Relaxed structures from a DFT study of Ce on Zr's site in HfZrO4 (P21)

They can include metastable forms and reference structures, such as a clean host or a free molecule. Learned potentials proposed many of the starting structures, and made any amorphous part.

A periodic cell (CeHf32O128Zr31, charge -2, atomic moments summing to 1.7 μB), relaxed in r2SCAN:
192
Lattice="10.1016 -10.1551 -0.0009 -10.1016 -10.1551 0.0009 -10.097 0 -10.5312" pbc="T T T"
Hf -13.969 -15.241 -10.356
Hf -8.93 -15.221 -10.364
Hf -19.043 -10.204 -10.378
Hf -13.992 -10.151 -10.359
Hf -8.934 -10.144 -10.361
Hf -3.882 -10.144 -10.369
Hf -13.977 -5.068 -10.352
Hf -8.922 -5.072 -10.355
O -7.817 -16.93 -9.927
O -7.952 -1.929 -9.909
O -2.857 -11.951 -9.843
O -12.946 -11.949 -9.836
O -7.897 -11.938 -9.837
O -12.94 -6.865 -9.823
O -7.903 -6.884 -9.837
O -2.879 -6.909 -9.85
O -0.263 -8.962 -9.383
O -10.284 -13.924 -9.327
O -5.231 -13.932 -9.345
O -15.346 -8.864 -9.329
O -10.303 -8.874 -9.326
O -5.262 -8.878 -9.336
O -10.308 -3.825 -9.331
O -5.247 -3.812 -9.334
O -10.373 -16.439 -9.232
O -0.21 -11.464 -9.155
O -15.336 -11.431 -9.17
O -5.201 -16.47 -9.12
O -10.282 -11.403 -9.136
O -5.242 -11.409 -9.138
O -10.278 -6.346 -9.126
O -5.238 -6.345 -9.128
O -7.955 -19.922 -8.65
O -12.994 -14.535 -8.608
O -7.935 -14.506 -8.611
O -2.892 -14.513 -8.602
O -13.009 -9.455 -8.602
O -2.925 -9.47 -8.605
O -7.952 -9.444 -8.61
O -7.95 -4.406 -8.597
Zr -13.971 -12.69 -8.071
Zr -8.922 -12.677 -8.067
Zr -3.874 -12.666 -8.074
Zr -8.922 -7.606 -8.062
Zr -3.87 -7.617 -8.064
Zr -8.908 -2.527 -8.077
Ce -8.825 -17.84 -7.991
Zr -13.978 -7.597 -8.049
Zr -11.275 -15.24 -7.734
Zr -6.203 -15.17 -7.714
Zr -16.313 -10.19 -7.706
Zr -1.207 -10.177 -7.736
Zr -11.293 -10.144 -7.728
Zr -6.244 -10.142 -7.735
Zr -11.281 -5.071 -7.735
Zr -6.233 -5.073 -7.731
O -12.252 -11.984 -7.197
O -7.205 -11.978 -7.191
O -2.155 -12.005 -7.187
O -12.234 -6.928 -7.199
O -7.206 -6.916 -7.193
O -2.166 -6.919 -7.197
O -7.176 -1.884 -7.187
O -7.029 -16.906 -7.092
O -9.915 -13.953 -6.674
O -9.914 -8.885 -6.664
O -4.902 -8.873 -6.671
O -9.909 -3.823 -6.669
O -4.872 -3.812 -6.671
O -4.845 -13.929 -6.648
O -14.947 -8.871 -6.622
O -4.741 -16.472 -6.453
O 0.225 -11.456 -6.478
O -14.919 -11.442 -6.467
O -9.904 -11.418 -6.469
O -4.857 -11.404 -6.472
O 0.045 -8.967 -6.548
O -9.901 -6.348 -6.466
O -4.853 -6.344 -6.464
O 0.09 -6.287 -6.357
O -2.181 -14.5 -5.958
O -12.3 -9.417 -5.955
O -7.263 -9.412 -5.963
O -2.285 -9.401 -5.976
O 2.759 -9.293 -6.015
O -7.244 -4.357 -5.955
O -2.22 -4.315 -5.971
O -7.257 -14.438 -5.949
Hf -6.184 -17.733 -5.424
Hf -11.282 -12.691 -5.448
Hf -6.226 -12.673 -5.428
Hf -1.165 -12.693 -5.44
Hf -11.275 -7.614 -5.44
Hf -6.23 -7.607 -5.437
Hf -1.209 -7.624 -5.41
Hf -6.231 -2.542 -5.441
Hf -8.927 -15.216 -5.081
Hf -3.856 -15.211 -5.082
Hf -8.938 -10.15 -5.097
Hf -3.904 -10.151 -5.09
Hf -13.99 -10.15 -5.094
Hf 1.141 -10.132 -5.095
Hf -8.933 -5.075 -5.101
Hf -3.885 -5.063 -5.102
O -2.857 -11.958 -4.57
O -7.908 -11.943 -4.565
O 2.206 -11.93 -4.57
O -7.913 -6.878 -4.577
O -2.869 -6.86 -4.555
O 2.207 -6.85 -4.556
O -2.845 -1.795 -4.562
O -2.83 -17.023 -4.546
O -5.248 -13.951 -4.058
O -0.192 -13.952 -4.066
O -10.303 -8.877 -4.066
O -5.262 -8.871 -4.059
O -5.248 -3.801 -4.064
O -0.202 -3.8 -4.067
O -0.225 -8.87 -4.017
O 4.846 -8.884 -4.048
O -5.218 -16.493 -3.859
O -0.18 -16.493 -3.87
O -10.294 -11.419 -3.872
O -5.247 -11.417 -3.86
O -0.193 -11.413 -3.868
O 4.863 -11.416 -3.867
O -5.239 -6.333 -3.869
O -0.179 -6.341 -3.817
O 2.156 -14.514 -3.354
O 2.148 -9.439 -3.352
O -2.9 -19.6 -3.347
O -7.95 -14.512 -3.326
O -2.883 -14.514 -3.329
O -7.955 -9.455 -3.345
O -2.906 -9.443 -3.336
O -2.896 -4.369 -3.342
Zr -3.858 -17.764 -2.789
Zr -8.927 -12.678 -2.802
Zr -3.871 -12.676 -2.798
Zr 1.183 -12.676 -2.808
Zr -8.916 -7.605 -2.799
Zr -3.877 -7.599 -2.798
Zr 1.181 -7.601 -2.791
Zr -3.871 -2.524 -2.806
Zr -6.234 -15.219 -2.468
Zr -1.172 -15.223 -2.466
Zr -11.294 -10.144 -2.47
Zr -6.247 -10.139 -2.46
Zr -1.191 -10.134 -2.455
Zr 3.862 -10.135 -2.476
Zr -6.24 -5.059 -2.472
Zr -1.186 -5.066 -2.462
O -7.174 -6.922 -1.974
O -2.153 -17.053 -1.916
O -7.207 -11.987 -1.934
O -2.158 -11.982 -1.925
O 2.888 -11.971 -1.933
O -2.162 -6.91 -1.919
O 2.899 -6.909 -1.928
O -2.167 -1.837 -1.924
O -4.866 -13.96 -1.403
O 0.176 -13.951 -1.407
O -9.932 -8.883 -1.415
O -4.865 -8.883 -1.406
O 0.181 -8.877 -1.387
O 5.222 -8.875 -1.403
O -4.868 -3.797 -1.407
O 0.183 -3.807 -1.401
O -4.854 -16.493 -1.203
O 0.226 -16.497 -1.236
O -9.925 -11.433 -1.228
O -4.854 -11.415 -1.215
O 0.195 -11.414 -1.206
O 5.239 -11.412 -1.209
O -4.845 -6.33 -1.205
O 0.192 -6.34 -1.183
O -2.199 -14.492 -0.693
O 2.838 -14.455 -0.727
O -7.266 -9.402 -0.707
O -2.208 -9.411 -0.692
O 2.84 -9.405 -0.707
O 7.872 -9.412 -0.727
O 2.865 -4.369 -0.701
O -2.203 -4.342 -0.695
Hf -1.159 -17.761 -0.162
Hf -6.222 -12.704 -0.177
Hf -1.173 -12.686 -0.168
Hf 3.869 -12.682 -0.183
Hf -6.204 -7.602 -0.184
Hf -1.177 -7.61 -0.162
Hf 3.876 -7.606 -0.171
Hf -1.178 -2.545 -0.169

A periodic cell (CeHf32O128Zr31, charge -1, atomic moments summing to 0.9 μB), relaxed in r2SCAN:
192
Lattice="10.1016 -10.1551 -0.0009 -10.1016 -10.1551 0.0009 -10.097 0 -10.5312" pbc="T T T"
Hf -13.966 -15.243 -10.36
Hf -8.929 -15.215 -10.372
Hf -19.035 -10.196 -10.375
Hf -13.982 -10.151 -10.353
Hf -8.926 -10.145 -10.36
Hf -3.877 -10.145 -10.366
Hf -13.972 -5.068 -10.355
Hf -8.918 -5.075 -10.359
O -7.818 -16.929 -9.936
O -7.938 -1.909 -9.884
O -12.946 -11.951 -9.829
O -2.848 -11.95 -9.837
O -7.893 -11.941 -9.835
O -12.934 -6.867 -9.825
O -7.897 -6.883 -9.836
O -2.88 -6.912 -9.85
O -0.259 -8.964 -9.38
O -10.28 -13.921 -9.325
O -5.23 -13.938 -9.343
O -15.353 -8.872 -9.319
O -10.297 -8.874 -9.326
O -5.257 -8.88 -9.336
O -10.297 -3.823 -9.332
O -5.239 -3.811 -9.335
O -10.381 -16.431 -9.24
O -5.19 -16.474 -9.126
O -0.194 -11.463 -9.131
O -15.331 -11.432 -9.13
O -10.278 -11.402 -9.128
O -5.234 -11.414 -9.131
O -10.271 -6.346 -9.126
O -5.235 -6.344 -9.128
O -7.918 -19.871 -8.658
O -12.993 -14.534 -8.608
O -7.935 -14.52 -8.605
O -2.886 -14.515 -8.603
O -2.918 -9.47 -8.602
O -12.999 -9.449 -8.603
O -7.946 -9.445 -8.609
O -7.944 -4.395 -8.599
Zr -13.959 -12.697 -8.065
Zr -8.917 -12.678 -8.065
Zr -3.867 -12.67 -8.071
Zr -13.96 -7.593 -8.052
Zr -8.912 -7.604 -8.062
Zr -3.868 -7.615 -8.065
Zr -8.908 -2.535 -8.069
Ce -8.843 -17.809 -8
Zr -11.276 -15.234 -7.732
Zr -6.198 -15.182 -7.721
Zr -16.311 -10.171 -7.716
Zr -1.202 -10.169 -7.732
Zr -11.282 -10.137 -7.732
Zr -6.237 -10.142 -7.735
Zr -11.276 -5.073 -7.736
Zr -6.227 -5.07 -7.733
O -12.259 -11.976 -7.192
O -7.203 -11.981 -7.188
O -2.156 -12.001 -7.184
O -12.224 -6.926 -7.199
O -7.2 -6.912 -7.192
O -2.161 -6.924 -7.197
O -7.183 -1.868 -7.19
O -7.001 -16.951 -7.12
O -9.915 -13.946 -6.67
O -4.849 -13.932 -6.654
O -9.914 -8.88 -6.669
O -4.893 -8.874 -6.671
O -9.911 -3.816 -6.673
O -4.87 -3.802 -6.669
O -14.957 -8.871 -6.643
O -4.732 -16.474 -6.452
O 0.209 -11.452 -6.468
O -14.951 -11.42 -6.458
O -9.907 -11.412 -6.466
O -4.857 -11.406 -6.467
O 0.066 -8.971 -6.546
O -9.892 -6.343 -6.468
O -4.851 -6.338 -6.465
O 0.084 -6.28 -6.355
O -7.251 -14.455 -5.955
O -2.178 -14.499 -5.96
O -12.295 -9.412 -5.961
O -7.258 -9.411 -5.965
O -2.27 -9.411 -5.973
O 2.799 -9.339 -6.018
O -7.242 -4.348 -5.958
O -2.221 -4.307 -5.973
Hf -6.172 -17.733 -5.42
Hf -11.275 -12.688 -5.443
Hf -6.223 -12.679 -5.428
Hf -1.168 -12.696 -5.434
Hf -11.266 -7.608 -5.435
Hf -6.223 -7.608 -5.435
Hf -1.203 -7.629 -5.406
Hf -6.225 -2.543 -5.432
Hf -8.926 -15.217 -5.079
Hf -3.851 -15.211 -5.082
Hf -8.931 -10.151 -5.096
Hf -3.898 -10.152 -5.089
Hf -13.972 -10.148 -5.09
Hf 1.152 -10.143 -5.092
Hf -8.926 -5.075 -5.1
Hf -3.879 -5.066 -5.099
O -2.853 -11.958 -4.566
O -7.905 -11.949 -4.565
O 2.206 -11.943 -4.571
O -7.905 -6.876 -4.578
O -2.861 -6.861 -4.556
O 2.205 -6.868 -4.575
O -2.845 -1.792 -4.564
O -2.825 -17.023 -4.546
O -5.243 -13.952 -4.059
O -0.188 -13.953 -4.068
O -10.295 -8.878 -4.069
O -5.256 -8.874 -4.059
O 4.864 -8.884 -4.057
O -5.242 -3.8 -4.065
O -0.199 -3.8 -4.066
O -0.212 -8.875 -4.018
O -5.215 -16.494 -3.859
O -0.175 -16.493 -3.872
O -10.286 -11.419 -3.865
O -5.239 -11.419 -3.854
O -0.184 -11.416 -3.862
O 4.871 -11.418 -3.863
O -5.234 -6.334 -3.869
O -0.172 -6.343 -3.815
O 2.161 -14.517 -3.351
O 2.161 -9.442 -3.358
O -2.889 -19.598 -3.347
O -7.944 -14.518 -3.328
O -2.878 -14.512 -3.33
O -7.948 -9.456 -3.345
O -2.899 -9.443 -3.337
O -2.892 -4.368 -3.341
Zr -3.852 -17.762 -2.788
Zr -8.922 -12.68 -2.798
Zr -3.866 -12.677 -2.793
Zr 1.188 -12.679 -2.802
Zr -8.91 -7.605 -2.8
Zr -3.873 -7.599 -2.798
Zr 1.186 -7.604 -2.79
Zr -3.865 -2.525 -2.798
Zr -6.229 -15.222 -2.468
Zr -1.169 -15.224 -2.467
Zr -11.288 -10.144 -2.466
Zr -6.241 -10.14 -2.458
Zr -1.188 -10.136 -2.456
Zr 3.869 -10.137 -2.473
Zr -6.234 -5.061 -2.471
Zr -1.183 -5.069 -2.462
O -7.169 -6.924 -1.974
O -2.149 -17.053 -1.916
O -7.207 -11.988 -1.928
O -2.157 -11.979 -1.92
O 2.892 -11.969 -1.932
O -2.158 -6.913 -1.918
O 2.902 -6.909 -1.93
O -2.16 -1.837 -1.922
O -4.863 -13.962 -1.405
O 0.178 -13.951 -1.408
O -9.926 -8.883 -1.414
O -4.858 -8.885 -1.402
O 0.186 -8.881 -1.389
O 5.227 -8.876 -1.405
O -4.863 -3.799 -1.406
O 0.187 -3.809 -1.403
O -4.852 -16.495 -1.204
O 0.229 -16.496 -1.239
O -9.918 -11.434 -1.214
O -4.856 -11.419 -1.197
O 0.197 -11.416 -1.199
O 5.245 -11.414 -1.204
O -4.842 -6.333 -1.204
O 0.197 -6.342 -1.184
O -2.195 -14.491 -0.693
O 2.842 -14.454 -0.727
O -7.263 -9.403 -0.71
O -2.202 -9.414 -0.688
O 2.846 -9.407 -0.707
O 7.877 -9.413 -0.724
O 2.868 -4.363 -0.701
O -2.195 -4.341 -0.694
Hf -1.16 -17.76 -0.166
Hf -6.222 -12.708 -0.174
Hf -1.171 -12.687 -0.166
Hf 3.874 -12.683 -0.181
Hf -6.204 -7.604 -0.186
Hf -1.17 -7.611 -0.164
Hf 3.88 -7.609 -0.172
Hf -1.174 -2.546 -0.165

A periodic cell (CeHf16O64Zr15, charge +2), relaxed in HSE06:
96
Lattice="-0.0046 0 10.5321 10.0993 0 5.2652 -0.0023 10.1551 5.266" pbc="T T T"
O 2.295 0.75 1.776
Ce 1.206 2.471 2.596
O 2.946 3.35 3.357
O 0.178 6.333 3.833
O 0.087 1.211 3.905
O 5.215 1.276 3.866
O 0.135 3.827 4.124
O 7.908 0.751 4.549
O 2.754 0.866 4.463
O 2.844 5.837 4.533
Hf 3.897 2.559 5.117
Hf 1.177 5.101 5.45
O 7.254 3.292 5.964
O 2.195 8.347 5.965
O 2.225 3.321 6.094
O 9.909 1.236 6.446
O 4.859 1.271 6.457
O 4.856 6.346 6.484
O 4.838 3.807 6.702
O 7.219 0.734 7.17
O 2.178 0.769 7.162
O 2.184 5.826 7.181
O 7.221 5.787 7.194
Zr 1.029 2.522 7.66
Zr 6.255 2.554 7.687
Zr 1.196 7.646 7.721
Zr 6.25 7.615 7.745
Zr 8.922 5.074 8.046
Zr 3.903 5.179 8.043
Zr 3.904 10.14 8.072
O 7.951 3.246 8.574
O 7.927 8.339 8.618
O 2.861 8.417 8.619
O 2.659 3.32 8.955
O 0.189 1.271 9.12
O 5.272 1.265 9.084
O 0.154 6.381 9.098
O 5.23 6.362 9.118
O 0.123 3.853 9.246
O 5.215 3.815 9.275
O 0.184 8.883 9.313
O 5.239 8.896 9.323
O 2.823 5.928 9.741
O 2.914 0.71 9.785
O 7.885 0.711 9.815
O 7.896 5.804 9.807
Hf 4.133 2.394 10.371
Hf 8.847 2.531 10.363
O 2.318 3.394 10.371
Hf 3.867 7.637 10.358
Hf 8.925 7.602 10.358
Hf 1.096 5.216 10.584
Hf 6.215 5.081 10.691
Hf 1.164 10.14 10.707
Hf 6.241 10.152 10.698
O 7.158 3.248 11.21
O 2.196 8.375 11.248
O 7.257 8.358 11.247
O 9.891 1.281 11.746
O 4.848 6.349 11.725
O 9.913 6.347 11.738
O 4.947 1.208 11.762
O 4.808 3.769 11.936
O 9.847 3.807 11.909
O 4.874 8.884 11.933
O 9.935 8.88 11.936
O 2.165 5.718 12.373
O 7.184 5.785 12.434
O 7.247 0.708 12.462
Zr 6.24 2.534 13.034
Zr 1.171 7.604 12.998
Zr 6.217 7.626 12.987
Zr 3.888 5.138 13.328
Zr 8.88 5.097 13.308
Zr 3.848 10.138 13.304
Zr 8.876 10.119 13.302
O 7.918 3.254 13.853
O 2.873 8.32 13.851
O 7.905 8.336 13.875
O 5.239 6.368 14.395
O 5.259 3.824 14.598
O 0.192 8.867 14.577
O 5.229 8.89 14.58
O 7.904 5.823 15.076
Hf 8.932 2.549 15.613
Hf 3.872 7.624 15.62
Hf 8.918 7.638 15.615
Hf 1.192 10.134 15.924
Hf 6.236 5.091 15.959
Hf 6.273 10.079 15.973
O 7.242 8.323 16.519
O 9.888 6.388 16.996
O 10.01 3.844 17.104
O 4.873 8.857 17.222
O 9.921 8.898 17.211
Zr 8.903 10.141 18.612

A periodic cell (CeHf16O64Zr15), relaxed in HSE06:
96
Lattice="-0.0046 0 10.5321 10.0993 0 5.2652 -0.0023 10.1551 5.266" pbc="T T T"
O 2.192 0.583 1.872
Ce 1.247 2.508 2.518
O 2.989 3.323 3.364
O 0.104 1.224 3.909
O 5.227 1.283 3.87
O 0.181 6.355 3.851
O 0.124 3.847 4.12
O 2.795 0.815 4.494
O 7.906 0.735 4.555
O 2.867 5.819 4.557
Hf 3.904 2.566 5.115
Hf 1.159 0.002 5.442
Hf 6.23 0.007 5.437
Hf 1.179 5.094 5.448
O 2.158 8.291 5.942
O 2.186 3.28 5.955
O 7.228 3.256 5.973
O 9.89 1.234 6.456
O 4.854 1.272 6.475
O 4.863 6.35 6.476
O 4.873 3.817 6.678
O 2.171 0.721 7.17
O 7.207 0.711 7.195
O 2.166 5.794 7.2
O 7.223 5.799 7.196
Zr 1.184 2.547 7.735
Zr 6.238 2.546 7.734
Zr 1.181 7.627 7.733
Zr 6.235 7.619 7.733
Zr 3.86 0.01 8.061
Zr 3.864 5.089 8.063
Zr 8.914 5.083 8.068
Zr 3.89 10.146 8.076
O 2.896 3.255 8.581
O 7.928 3.251 8.605
O 2.88 8.339 8.608
O 7.917 8.34 8.609
O 0.176 1.27 9.115
O 5.22 1.28 9.116
O 0.177 6.348 9.117
O 5.227 6.359 9.119
O 0.204 3.809 9.311
O 5.248 3.823 9.317
O 0.184 8.875 9.321
O 5.231 8.898 9.324
O 2.848 0.742 9.808
O 7.865 0.735 9.824
O 2.858 5.825 9.818
O 7.898 5.824 9.823
Hf 3.891 2.546 10.339
Hf 8.893 2.536 10.388
Hf 3.862 7.617 10.36
Hf 8.915 7.611 10.361
Hf 6.209 0.002 10.706
Hf 1.165 5.093 10.69
Hf 6.222 5.089 10.706
O 2.225 3.315 11.193
O 7.229 3.287 11.249
O 2.186 8.361 11.235
O 7.237 8.359 11.242
O 9.902 6.346 11.744
O 4.863 6.367 11.74
O 4.845 1.283 11.75
O 9.899 1.277 11.757
O 4.876 3.828 11.944
O 4.863 8.895 11.94
O 9.909 8.874 11.943
O 9.922 3.809 11.964
O 7.205 0.728 12.459
O 2.168 5.792 12.458
O 7.217 5.806 12.461
Zr 6.224 2.559 13.011
Zr 1.174 7.622 12.997
Zr 6.226 7.634 12.995
Zr 8.9 0.013 13.329
Zr 3.89 5.121 13.329
Zr 8.915 5.082 13.328
Zr 8.882 10.132 13.333
O 7.936 3.254 13.872
O 2.872 8.339 13.867
O 7.919 8.327 13.878
O 5.238 6.371 14.391
O 5.285 3.83 14.591
O 0.169 8.882 14.575
O 5.227 8.9 14.585
O 7.92 5.806 15.1
Hf 8.922 2.549 15.625
Hf 3.865 7.615 15.629
Hf 8.92 7.616 15.634
Hf 1.166 10.122 15.938
Hf 6.237 5.081 15.971
O 7.231 8.351 16.505
O 9.916 6.371 17.011
O 9.865 3.846 17.155
O 4.857 8.884 17.211
O 9.912 8.899 17.21

A periodic cell (CeHf16O64Zr15, charge -1, net moment 1 μB), relaxed in HSE06:
96
Lattice="-0.0046 0 10.5321 10.0993 0 5.2652 -0.0023 10.1551 5.266" pbc="T T T"
O 2.197 0.461 1.863
Ce 1.25 2.502 2.539
O 3.089 3.368 3.404
O 0.184 6.363 3.844
O 5.23 1.288 3.875
O 0.055 1.181 3.976
O 0.067 3.882 4.163
O 7.891 0.734 4.545
O 2.799 0.816 4.499
O 2.87 5.826 4.566
Hf 3.919 2.579 5.109
Hf 1.148 0.013 5.439
Hf 6.226 0.011 5.438
Hf 1.175 5.095 5.449
O 2.179 3.274 5.944
O 2.138 8.248 5.92
O 7.223 3.243 5.974
O 9.841 1.189 6.432
O 4.851 1.268 6.483
O 4.863 6.351 6.477
O 4.877 3.823 6.674
O 2.163 0.717 7.17
O 7.196 0.7 7.2
O 2.164 5.781 7.207
O 7.224 5.802 7.202
Zr 6.237 2.539 7.732
Zr 1.186 2.55 7.739
Zr 1.184 7.623 7.728
Zr 6.235 7.62 7.734
Zr 3.852 0.016 8.062
Zr 3.867 5.091 8.063
Zr 8.92 5.077 8.067
Zr 3.88 10.14 8.081
O 2.919 3.247 8.549
O 7.919 3.247 8.602
O 2.891 8.314 8.603
O 7.916 8.342 8.605
O 0.178 1.274 9.12
O 5.213 1.28 9.113
O 0.173 6.347 9.11
O 5.23 6.359 9.117
O 0.22 3.809 9.3
O 5.252 3.827 9.316
O 0.194 8.857 9.316
O 5.233 8.895 9.327
O 2.839 0.748 9.806
O 7.827 0.738 9.82
O 2.86 5.836 9.808
O 7.893 5.838 9.822
Hf 3.888 2.557 10.338
Hf 8.888 2.528 10.394
Hf 3.862 7.617 10.361
Hf 8.917 7.612 10.359
Hf 6.193 0.006 10.708
Hf 1.166 5.094 10.689
Hf 6.227 5.093 10.706
O 2.262 3.375 11.132
O 2.185 8.366 11.229
O 7.235 8.359 11.239
O 7.232 3.294 11.256
O 9.897 6.337 11.74
O 4.875 6.371 11.733
O 4.835 1.289 11.754
O 9.886 1.283 11.784
O 4.898 3.837 11.946
O 4.861 8.897 11.944
O 9.9 8.853 11.944
O 9.93 3.807 11.976
O 7.197 0.721 12.459
O 2.175 5.807 12.459
O 7.223 5.809 12.466
Zr 6.229 2.561 13.017
Zr 1.173 7.631 12.989
Zr 6.226 7.638 12.992
Zr 8.899 0.024 13.339
Zr 3.898 5.12 13.341
Zr 8.924 5.074 13.326
Zr 8.891 10.138 13.334
O 7.953 3.244 13.867
O 2.874 8.342 13.862
O 7.918 8.325 13.879
O 5.246 6.379 14.396
O 5.356 3.836 14.593
O 0.164 8.883 14.568
O 5.225 8.904 14.582
O 7.927 5.805 15.102
Hf 8.937 2.549 15.635
Hf 3.862 7.614 15.625
Hf 8.923 7.617 15.632
Hf 1.154 10.118 15.948
Hf 6.248 5.085 15.978
O 7.224 8.347 16.501
O 9.922 6.392 17.015
O 9.813 3.89 17.109
O 4.851 8.88 17.21
O 9.904 8.91 17.203

A periodic cell (CeHf16O64Zr15, charge -2, net moment 2 μB), relaxed in HSE06:
96
Lattice="-0.0046 0 10.5321 10.0993 0 5.2652 -0.0023 10.1551 5.266" pbc="T T T"
O 2.095 0.342 1.885
Ce 1.341 2.427 2.556
Zr 3.884 0.029 2.796
O 3.007 3.522 3.498
O 0.187 6.347 3.828
O 5.304 1.287 3.933
O 0.034 1.174 3.969
O 0.08 3.859 4.166
O 2.747 0.893 4.53
O 7.914 0.704 4.556
O 2.871 5.881 4.574
Hf 3.907 2.577 5.085
Hf 1.141 0.02 5.436
Hf 6.209 0.015 5.431
Hf 1.196 5.086 5.439
O 2.125 8.219 5.9
O 7.228 3.239 5.972
O 2.2 3.299 5.992
O 9.828 1.183 6.434
O 4.833 1.276 6.493
O 4.869 6.353 6.474
O 4.883 3.823 6.672
O 2.146 0.717 7.192
O 7.186 0.7 7.196
O 2.165 5.782 7.214
O 7.235 5.796 7.202
Zr 6.228 2.537 7.732
Zr 1.186 2.552 7.745
Zr 1.193 7.636 7.718
Zr 6.219 7.628 7.727
Zr 3.851 0.029 8.058
Zr 3.864 5.089 8.06
Zr 8.938 5.051 8.057
O 2.92 3.245 8.561
O 7.912 3.246 8.604
O 2.868 8.296 8.627
O 7.91 8.328 8.598
O 0.177 1.271 9.119
O 5.208 1.285 9.101
O 0.177 6.341 9.1
O 5.231 6.354 9.107
O 0.22 3.806 9.307
O 5.255 3.828 9.324
O 0.188 8.858 9.314
O 5.239 8.891 9.319
O 2.847 0.741 9.832
O 7.823 0.749 9.809
O 2.872 5.814 9.82
O 7.894 5.819 9.822
Hf 3.898 2.559 10.347
Hf 3.856 7.624 10.342
Hf 8.889 2.53 10.389
Hf 8.912 7.594 10.35
Hf 1.174 5.079 10.7
Hf 6.225 5.093 10.711
O 2.267 3.365 11.144
O 7.234 8.344 11.234
O 2.191 8.387 11.233
O 7.234 3.302 11.263
O 4.892 1.299 11.712
O 9.903 6.321 11.723
O 4.887 6.388 11.724
O 9.884 1.285 11.778
O 9.871 8.832 11.927
O 4.852 8.908 11.928
O 4.878 3.846 11.959
O 9.931 3.801 11.982
O 2.19 5.849 12.442
O 7.204 0.71 12.462
O 7.225 5.811 12.47
Zr 6.206 2.56 13.019
Zr 1.173 7.638 12.985
Zr 6.226 7.654 12.977
Zr 8.893 0.018 13.34
Zr 8.925 5.067 13.321
Zr 8.892 10.138 13.318
Zr 3.898 5.163 13.354
O 7.954 3.234 13.866
O 7.916 8.326 13.878
O 2.873 8.362 13.86
O 5.259 6.398 14.404
O 5.349 3.849 14.578
O 0.155 8.867 14.558
O 5.236 8.92 14.551
O 7.933 5.792 15.102
Hf 8.943 2.539 15.639
Hf 3.875 7.64 15.624
Hf 8.929 7.61 15.623
Hf 1.143 10.098 15.947
Hf 6.252 5.082 15.982
Hf 6.199 10.152 15.962
O 7.233 8.336 16.497
O 9.929 6.384 17.002
O 9.84 3.864 17.123
O 4.853 8.884 17.169
O 9.897 8.902 17.2

A periodic cell (CeHf16O64Zr15, charge +1, net moment 1 μB), relaxed in HSE06:
96
Lattice="-0.0046 0 10.5321 10.0993 0 5.2652 -0.0023 10.1551 5.266" pbc="T T T"
O 2.225 0.598 1.783
Ce 1.249 2.503 2.525
O 2.987 3.341 3.371
O 5.224 1.28 3.848
O 0.183 6.345 3.844
O 0.101 1.219 3.926
O 0.129 3.842 4.116
O 2.774 0.825 4.479
O 7.924 0.738 4.556
O 2.863 5.826 4.553
Hf 3.908 2.568 5.109
Hf 1.176 5.093 5.443
O 2.141 8.302 5.941
O 2.193 3.28 5.97
O 7.232 3.255 5.975
O 4.862 1.254 6.442
O 9.841 1.231 6.497
O 4.858 6.346 6.471
O 4.873 3.804 6.678
O 2.199 0.731 7.245
O 7.181 0.692 7.203
O 2.169 5.793 7.198
O 7.229 5.805 7.189
Zr 6.242 2.536 7.731
Zr 1.181 2.568 7.738
Zr 1.181 7.613 7.742
Zr 6.231 7.618 7.724
Zr 3.873 5.093 8.048
Zr 8.92 5.075 8.055
Zr 3.891 10.142 8.072
O 2.901 3.24 8.61
O 7.928 3.245 8.602
O 2.868 8.348 8.608
O 7.903 8.35 8.607
O 5.166 1.286 9.108
O 0.179 6.35 9.12
O 5.227 6.361 9.111
O 0.213 1.259 9.154
O 0.209 3.812 9.306
O 5.27 3.844 9.311
O 0.183 8.88 9.339
O 5.22 8.899 9.319
O 2.772 0.774 9.808
O 7.849 0.753 9.829
O 2.863 5.822 9.807
O 7.903 5.817 9.809
Hf 3.863 7.606 10.348
Hf 8.897 2.544 10.391
Hf 3.942 2.641 10.364
Hf 8.9 7.583 10.35
Hf 6.202 0 10.707
Hf 1.171 5.093 10.693
Hf 6.236 5.106 10.705
Hf 1.154 10.152 10.721
Hf 6.246 10.15 10.68
O 2.245 3.336 11.207
O 7.228 3.293 11.249
O 7.239 8.347 11.236
O 2.209 8.387 11.245
O 4.826 1.285 11.714
O 9.905 6.346 11.742
O 4.871 6.367 11.736
O 9.912 1.281 11.776
O 4.884 3.838 11.939
O 4.886 8.88 11.927
O 9.92 3.814 11.958
O 9.884 8.868 11.961
O 2.182 5.817 12.447
O 7.2 0.727 12.461
O 7.229 5.809 12.457
Zr 6.236 2.559 13.01
Zr 1.182 7.622 13.004
Zr 6.243 7.618 12.998
Zr 8.901 0.01 13.33
Zr 3.892 5.136 13.331
Zr 8.925 5.085 13.33
Zr 3.926 10.122 13.252
Zr 8.859 10.141 13.366
O 7.943 3.248 13.872
O 7.917 8.33 13.891
O 2.877 8.355 13.87
O 5.24 6.374 14.392
O 5.289 3.829 14.586
O 0.144 8.864 14.581
O 5.218 8.909 14.583
O 7.919 5.802 15.095
Hf 8.927 2.561 15.629
Hf 3.853 7.614 15.627
Hf 8.919 7.609 15.644
Hf 6.236 5.082 15.972
Hf 1.019 10.085 16.002
O 7.229 8.359 16.503
O 9.924 6.37 17.01
O 9.876 3.843 17.15
O 4.848 8.885 17.208
O 9.917 8.897 17.219
